Relaxed point defects in CuGaO2 (R-3m)

Each is one defect in a periodic cell, named by the atoms that it adds and removes. Nearby atoms may have rearranged, and its site needn't be the most stable one. Unless it was free, the lattice is the bulk crystal's, which may come from another functional.

One interstitial H atom (Cu20Ga20HO40, charge -1), relaxed in r2SCAN:
81
Lattice="0 10.2745 0 7.415 4.2811 -5.7161 -7.415 4.2811 -5.7161" pbc="T T T"
O 0.012 8.546 -9.577
O -1.49 11.149 -9.584
O 1.486 11.13 -9.567
O -0.005 13.694 -9.567
O -1.469 16.265 -9.581
O 1.483 16.264 -9.565
Ga -1.488 7.709 -8.558
Ga 1.481 7.702 -8.56
Ga -2.968 10.271 -8.562
Ga 0.004 10.276 -8.588
Ga -1.483 12.842 -8.553
Ga -2.968 15.409 -8.578
Ga -0.005 15.41 -8.562
Ga 2.97 10.265 -8.545
Ga 1.48 12.846 -8.547
Ga 2.959 15.402 -8.549
O -2.97 6.81 -7.605
O 2.963 6.845 -7.557
O -0.004 6.85 -7.553
O -4.486 9.439 -7.605
O -1.447 9.445 -7.609
O 1.484 9.416 -7.555
O -2.967 11.984 -7.55
O 0.002 11.985 -7.554
O -4.446 14.553 -7.554
O -1.485 14.554 -7.555
O 4.448 9.387 -7.533
O 2.965 11.984 -7.549
O 1.459 14.567 -7.54
O 4.448 14.552 -7.546
Cu -7.371 4.275 -5.698
Cu -4.432 4.308 -5.702
Cu -1.511 4.315 -5.703
Cu -5.928 6.856 -5.702
Cu -2.956 6.868 -5.706
Cu -0.029 6.862 -5.702
Cu 2.975 6.879 -5.711
Cu 5.929 6.891 -5.712
H -2.953 8.568 -5.716
Cu -7.37 9.409 -5.704
Cu -4.439 9.414 -5.708
Cu -1.478 9.4 -5.71
Cu 1.428 9.423 -5.702
Cu 4.45 9.372 -5.692
Cu -5.897 11.948 -5.703
Cu -0.014 11.943 -5.701
Cu -2.972 11.973 -5.699
Cu 2.946 11.988 -5.707
Cu 5.938 11.989 -5.706
Cu 1.437 14.537 -5.702
Cu 4.445 14.545 -5.705
O -4.452 4.274 -3.85
O -1.486 4.274 -3.851
O 1.468 4.268 -3.865
O 4.447 4.28 -3.864
O -0.009 6.85 -3.851
O 2.97 6.867 -3.869
O 2.948 11.983 -3.865
O -2.969 6.807 -3.807
O -4.483 9.429 -3.809
O -1.449 9.434 -3.809
O 1.484 9.417 -3.849
O 4.447 9.415 -3.846
O -2.969 11.979 -3.848
O -0.002 11.983 -3.848
Ga -2.968 3.417 -2.854
Ga -0.001 3.421 -2.851
Ga 1.477 5.995 -2.871
Ga -2.967 8.559 -2.882
Ga 2.966 3.427 -2.844
Ga -1.49 5.984 -2.827
Ga 0.001 8.565 -2.829
Ga 2.964 8.561 -2.838
Ga -1.479 11.122 -2.831
Ga 1.485 11.129 -2.841
O -1.482 2.565 -1.843
O 1.482 2.571 -1.838
O -0.002 5.133 -1.841
O -1.485 7.702 -1.831
O 1.484 7.703 -1.841
O 0.023 10.284 -1.818

One interstitial H atom (Cu38Ga38HO76, charge +1), relaxed in r2SCAN:
153
Lattice="-10.381 -7.7059 0 1.483 -12.8432 0 -1.483 -5.9935 11.4322" pbc="T T T"
Cu -7.411 -17.982 0.002
Cu -8.896 -15.412 0.004
Cu -8.903 -10.274 0
Cu -5.936 -10.277 0
Cu -2.969 -10.278 0.002
Cu 0.005 -10.274 0.001
Cu -4.45 -7.711 0.002
Cu -1.481 -7.708 0.001
Cu -2.968 -5.139 0.001
Cu -0.001 -5.137 0.002
Cu -1.484 -2.565 0
O -2.966 -15.413 1.849
O -4.451 -12.844 1.849
O -1.482 -12.844 1.85
O -7.416 -7.707 1.849
O -8.897 -20.547 1.85
O -7.411 -17.979 1.852
O -4.447 -17.984 1.85
O -8.896 -15.41 1.854
O -5.928 -15.41 1.85
O -7.418 -12.842 1.851
O -8.903 -10.274 1.852
O -5.936 -10.276 1.851
O -2.967 -10.28 1.852
O 0.003 -10.275 1.852
O -4.449 -7.712 1.852
O -1.483 -7.711 1.852
O -2.967 -5.142 1.851
O -0.003 -5.137 1.853
O -1.487 -2.567 1.851
Ga -4.45 -16.275 2.85
Ga -5.938 -13.698 2.849
Ga -2.967 -13.7 2.832
Ga -2.965 -3.433 2.849
Ga -8.893 -18.836 2.859
Ga -5.932 -18.84 2.857
Ga -7.413 -16.268 2.857
Ga -8.9 -13.699 2.86
Ga 0.006 -13.697 2.852
Ga -10.383 -11.131 2.857
Ga -7.42 -11.13 2.858
Ga -4.456 -11.128 2.851
Ga -1.478 -11.129 2.85
Ga -8.897 -8.562 2.856
Ga -5.935 -8.563 2.856
Ga -2.966 -8.564 2.859
Ga 0.002 -8.562 2.859
Ga -4.449 -6 2.857
Ga -1.484 -5.997 2.857
O -7.414 -19.694 3.869
O -8.896 -17.124 3.869
O -5.928 -17.122 3.87
O -2.966 -17.123 3.87
O -7.41 -14.555 3.871
O -4.449 -14.557 3.868
O -1.484 -14.558 3.868
O -8.901 -11.988 3.87
O -5.932 -11.99 3.87
O -2.968 -11.987 3.868
O -0.003 -11.989 3.87
O -10.386 -9.418 3.871
O -7.417 -9.42 3.869
O -4.449 -9.424 3.872
O -1.484 -9.425 3.871
O -5.932 -6.852 3.868
O -2.966 -6.853 3.869
O -0.001 -6.851 3.87
O -1.487 -4.279 3.871
Cu -8.898 -22.266 5.717
Cu -7.413 -19.694 5.716
Cu -2.969 -17.161 5.715
Cu -8.898 -17.124 5.716
Cu -5.93 -17.125 5.715
Cu -10.383 -14.555 5.716
Cu -7.415 -14.557 5.717
Cu -1.501 -14.552 5.717
Cu -4.431 -14.544 5.716
H -2.959 -13.695 5.732
Cu -8.9 -11.988 5.716
Cu -5.968 -11.969 5.715
Cu -2.972 -12.004 5.716
Cu 0.035 -11.969 5.716
Cu -7.418 -9.415 5.716
Cu -4.448 -9.42 5.717
Cu -1.484 -9.418 5.716
Cu -5.935 -6.852 5.715
Cu -2.965 -6.852 5.715
Cu -1.482 -4.279 5.716
O -8.902 -22.263 7.562
O -10.385 -19.696 7.561
O -7.417 -19.694 7.563
O -4.449 -19.692 7.562
O -8.9 -17.124 7.563
O -5.93 -17.12 7.561
O -2.967 -17.12 7.56
O -0.001 -17.12 7.562
O -10.381 -14.556 7.562
O -7.412 -14.557 7.562
O -4.454 -14.559 7.564
O -1.477 -14.561 7.564
O -8.898 -11.988 7.563
O -5.929 -11.99 7.561
O -2.967 -11.98 7.564
O -7.415 -9.419 7.562
O -4.446 -9.422 7.562
O -1.487 -9.422 7.562
O -2.966 -6.849 7.562
Ga -8.897 -20.55 8.576
Ga -5.933 -20.549 8.574
Ga -10.381 -17.979 8.575
Ga -7.418 -17.983 8.571
Ga -4.45 -17.982 8.574
Ga -1.483 -17.982 8.574
Ga -8.901 -15.413 8.577
Ga -5.941 -15.417 8.584
Ga -2.966 -15.42 8.589
Ga 0.008 -15.416 8.586
Ga -10.379 -12.846 8.574
Ga -7.417 -12.844 8.574
Ga -4.454 -12.84 8.589
Ga -1.477 -12.841 8.587
Ga -8.896 -10.276 8.575
Ga -5.933 -10.274 8.573
Ga -2.967 -10.267 8.586
Ga -4.45 -7.703 8.572
Ga -1.483 -7.704 8.573
O -8.894 -23.977 9.583
O -10.382 -21.408 9.584
O -7.416 -21.408 9.58
O -8.901 -18.838 9.58
O -5.934 -18.835 9.578
O -2.966 -18.833 9.579
O -10.385 -16.269 9.581
O -7.419 -16.272 9.582
O -4.451 -16.267 9.582
O -1.482 -16.267 9.582
O -8.896 -13.702 9.58
O -5.931 -13.702 9.582
O -2.965 -13.7 9.577
O -7.412 -11.133 9.58
O -4.448 -11.131 9.582
O -1.485 -11.132 9.582
O -5.931 -8.562 9.578
O -2.968 -8.558 9.581
O -1.483 -5.992 9.579
Cu -7.413 -21.406 11.431
Cu -4.45 -21.409 11.428
Cu -8.903 -18.837 11.431
Cu -5.936 -18.836 11.428
Cu -2.963 -18.835 11.429
Cu -11.862 -13.698 11.431
Cu -8.899 -13.701 11.431
Cu -7.413 -11.134 11.431

One interstitial H atom (Cu38Ga38HO76, atomic moments summing to 0.9 μB), relaxed in r2SCAN:
153
Lattice="-10.381 -7.7059 0 1.483 -12.8432 0 -1.483 -5.9935 11.4322" pbc="T T T"
Cu -7.415 -17.982 0.001
Cu -8.897 -15.409 0.009
Cu -8.898 -10.274 0.001
Cu -5.935 -10.275 0
Cu -2.967 -10.273 0
Cu 0.002 -10.277 0.005
Cu -7.416 -7.706 0
Cu -4.453 -7.702 0.008
Cu -1.482 -7.705 0.008
Cu -2.97 -5.137 0.007
Cu 0.004 -5.137 0.007
O -8.896 -20.548 1.849
O -4.451 -17.982 1.849
O -5.944 -15.419 1.835
O -2.966 -15.415 1.838
O -7.417 -12.843 1.849
O -4.451 -12.842 1.839
O -1.481 -12.842 1.839
O -2.966 -10.262 1.843
O -7.415 -7.705 1.85
O -1.471 -2.574 1.839
O -7.416 -17.982 1.851
O -8.9 -15.411 1.857
O -8.896 -10.274 1.851
O -5.933 -10.273 1.85
O 0.002 -10.273 1.854
O -4.45 -7.705 1.856
O -1.483 -7.705 1.857
O -2.965 -5.139 1.854
O 0.001 -5.138 1.856
Ga -4.453 -16.265 2.844
Ga -5.933 -13.705 2.844
Ga 0 -13.702 2.847
Ga -4.447 -11.129 2.847
Ga -1.484 -11.131 2.847
Ga -2.963 -3.423 2.846
Ga -8.898 -18.837 2.861
Ga -5.934 -18.837 2.858
Ga -7.416 -16.269 2.858
Ga -8.898 -13.699 2.863
Ga -2.965 -13.701 2.854
Ga -10.378 -11.131 2.859
Ga -7.415 -11.131 2.859
Ga -8.897 -8.562 2.857
Ga -5.934 -8.561 2.859
Ga -2.967 -8.56 2.864
Ga -0.001 -8.562 2.864
Ga -4.45 -5.992 2.86
Ga -1.482 -5.993 2.862
O -4.466 -14.565 3.84
O -1.466 -14.565 3.842
O -2.966 -11.969 3.84
O -7.415 -19.694 3.867
O -8.898 -17.125 3.869
O -5.932 -17.123 3.865
O -2.967 -17.121 3.863
O -7.414 -14.556 3.868
O -8.897 -11.986 3.869
O -5.931 -11.99 3.862
O -0.001 -11.989 3.866
O -10.38 -9.417 3.866
O -7.415 -9.418 3.867
O -4.451 -9.419 3.867
O -1.484 -9.42 3.869
O -5.934 -6.848 3.867
O -2.967 -6.847 3.869
O 0 -6.849 3.871
O -1.483 -4.279 3.868
Cu -8.912 -22.264 5.716
Cu -7.415 -19.694 5.715
Cu -8.899 -17.124 5.717
Cu -5.928 -17.109 5.715
Cu -2.968 -17.136 5.712
Cu -10.381 -14.555 5.718
Cu -7.402 -14.558 5.718
Cu -1.499 -14.551 5.718
Cu -4.435 -14.547 5.716
H -2.966 -13.7 5.73
Cu -8.899 -11.987 5.717
Cu -5.941 -11.982 5.712
Cu -2.971 -12.005 5.716
Cu 0.013 -11.982 5.715
Cu -7.415 -9.418 5.714
Cu -4.439 -9.43 5.716
Cu -1.494 -9.429 5.718
Cu -5.933 -6.849 5.714
Cu -2.966 -6.849 5.716
Cu -1.487 -4.265 5.718
O -8.899 -22.263 7.565
O -10.383 -19.693 7.565
O -7.417 -19.694 7.562
O -4.449 -19.692 7.562
O -8.899 -17.123 7.565
O -5.934 -17.122 7.565
O -2.966 -17.122 7.562
O 0.001 -17.123 7.568
O -10.381 -14.556 7.565
O -7.417 -14.557 7.568
O -4.47 -14.566 7.592
O -1.463 -14.568 7.593
O -8.899 -11.987 7.564
O -5.931 -11.988 7.562
O -2.967 -11.965 7.592
O -7.414 -9.419 7.562
O -4.448 -9.42 7.565
O -1.485 -9.42 7.567
O -2.965 -6.849 7.563
Ga -8.899 -20.55 8.574
Ga -5.932 -20.549 8.569
Ga -10.381 -17.98 8.576
Ga -7.416 -17.982 8.569
Ga -4.449 -17.98 8.57
Ga -1.483 -17.98 8.573
Ga -8.9 -15.412 8.576
Ga -5.934 -15.411 8.589
Ga -2.967 -15.412 8.583
Ga 0.001 -15.411 8.59
Ga -10.38 -12.845 8.573
Ga -7.415 -12.843 8.573
Ga -4.45 -12.842 8.585
Ga -1.483 -12.844 8.584
Ga -8.897 -10.275 8.571
Ga -5.932 -10.276 8.572
Ga -2.967 -10.276 8.59
Ga -4.449 -7.707 8.569
Ga -1.483 -7.706 8.572
O -8.895 -23.976 9.583
O -10.375 -21.4 9.594
O -7.414 -21.406 9.575
O -8.896 -18.837 9.58
O -5.933 -18.837 9.576
O -2.967 -18.839 9.575
O -10.383 -16.267 9.583
O -7.418 -16.271 9.582
O -4.449 -16.277 9.588
O -1.485 -16.277 9.591
O -8.898 -13.7 9.582
O -5.94 -13.694 9.593
O -2.967 -13.7 9.592
O -7.416 -11.131 9.579
O -4.459 -11.127 9.593
O -1.475 -11.129 9.592
O -5.932 -8.561 9.575
O -2.967 -8.559 9.579
O -1.483 -5.994 9.58
Cu -7.419 -21.408 11.422
Cu -4.45 -21.405 11.424
Cu -8.899 -18.836 11.43
Cu -5.933 -18.838 11.424
Cu -2.965 -18.838 11.424
Cu -11.863 -13.699 11.431
Cu -7.417 -11.131 11.43
Cu -2.96 -8.563 11.426
